Relaxed crystal structures

Cu4NiGe2S7 (C2), relaxed in r2SCAN:
{"group": "C2", "cell": {"a": 11.814, "b": 5.216, "c": 8.294, "beta": 99.04}, "sites": [["Cu", "4c", 0.14, 0, 0.4286], ["Cu", "4c", 0.2041, 0.4965, 0.1426], ["Ni", "2a", 0, 0.9638, 0], ["Ge", "4c", 0.0776, 0.4753, 0.7199], ["S", "2b", 0, 0.7329, 0.5], ["S", "4c", 0.0651, 0.2354, 0.208], ["S", "4c", 0.1484, 0.7491, 0.921], ["S", "4c", 0.2183, 0.2456, 0.6426]]}

K4CuFeS4 (I222), relaxed in r2SCAN:
{"group": "I222", "cell": {"a": 6.752, "b": 12.649, "c": 5.976}, "sites": [["Fe", "2a", 0, 0, 0], ["Cu", "2c", 0, 0, 0.5], ["S", "8k", 0.187, 0.1011, 0.2406], ["K", "8k", 0.1663, 0.3539, 0.2403]]}

CuFeS2 (F-43m), relaxed in r2SCAN:
{"group": "F-43m", "cell": {"a": 10.497}, "sites": [["Fe", "16e", 0.1291, 0.1291, 0.1291], ["Cu", "16e", 0.622, 0.622, 0.622], ["S", "4a", 0, 0, 0], ["S", "4b", 0.5, 0.5, 0.5], ["S", "24g", -0.0016, 0.25, 0.25]]}

Cs2CuS2 (I4/mmm), relaxed in r2SCAN:
{"group": "I4/mmm", "cell": {"a": 5.012, "c": 15.754}, "sites": [["Cs", "4e", 0, 0, 0.3559], ["Cu", "2a", 0, 0, 0], ["S", "4e", 0, 0, 0.1313]]}

K4CuNiS4 (I222), relaxed in r2SCAN:
{"group": "I222", "cell": {"a": 6.651, "b": 12.596, "c": 6.027}, "sites": [["Ni", "2a", 0, 0, 0], ["Cu", "2c", 0, 0, 0.5], ["S", "8k", 0.1822, 0.0997, 0.2397], ["K", "8k", 0.1688, 0.3544, 0.2432]]}

Cs4CuNiS4 (I222), relaxed in r2SCAN:
{"group": "I222", "cell": {"a": 6.24, "b": 7.246, "c": 13.864}, "sites": [["Cs", "8k", 0.2424, 0.3292, 0.1488], ["Cu", "2a", 0, 0, 0], ["Ni", "2b", 0.5, 0, 0], ["S", "8k", 0.2392, 0.3364, 0.4109]]}

Na4CuNiS4 (I222), relaxed in r2SCAN:
{"group": "I222", "cell": {"a": 6.159, "b": 11.293, "c": 5.706}, "sites": [["Ni", "2a", 0, 0, 0], ["Cu", "2c", 0, 0, 0.5], ["S", "8k", 0.2069, 0.1108, 0.2403], ["Na", "8k", 0.1653, 0.3573, 0.2467]]}

Na4CuNiS4 (P-1), relaxed in r2SCAN:
{"group": "P-1", "cell": {"a": 6.14, "b": 7.074, "c": 11.443, "alpha": 66.02, "beta": 90.06, "gamma": 63.84}, "sites": [["Ni", "2i", 0.0021, -0.0029, 0.1316], ["Cu", "2i", 0.0004, -0.0019, 0.3739], ["S", "2i", 0.0881, 0.2112, 0.9481], ["S", "2i", 0.1023, 0.2267, 0.4416], ["S", "2i", 0.6817, 0.2209, 0.1899], ["S", "2i", 0.6787, 0.2232, 0.698], ["Na", "2i", 0.8095, 0.7136, 0.8116], ["Na", "2i", 0.816, 0.7072, 0.3342], ["Na", "2i", 0.4855, 0.7118, 0.0724], ["Na", "2i", 0.4678, 0.7234, 0.5695]]}

K4CuNiS4 (P-1), relaxed in r2SCAN:
{"group": "P-1", "cell": {"a": 6.61, "b": 7.744, "c": 12.196, "alpha": 66.59, "beta": 89.98, "gamma": 64.91}, "sites": [["Ni", "2i", 0.0055, -0.0061, 0.1282], ["Cu", "2i", -0.003, -0.0029, 0.3773], ["S", "2i", 0.0824, 0.193, 0.9539], ["S", "2i", 0.0797, 0.2052, 0.447], ["S", "2i", 0.7264, 0.2012, 0.1941], ["S", "2i", 0.7142, 0.1994, 0.7049], ["K", "2i", 0.8146, 0.7087, 0.8188], ["K", "2i", 0.8141, 0.7074, 0.3253], ["K", "2i", 0.4835, 0.7055, 0.0719], ["K", "2i", 0.4668, 0.7142, 0.5719]]}
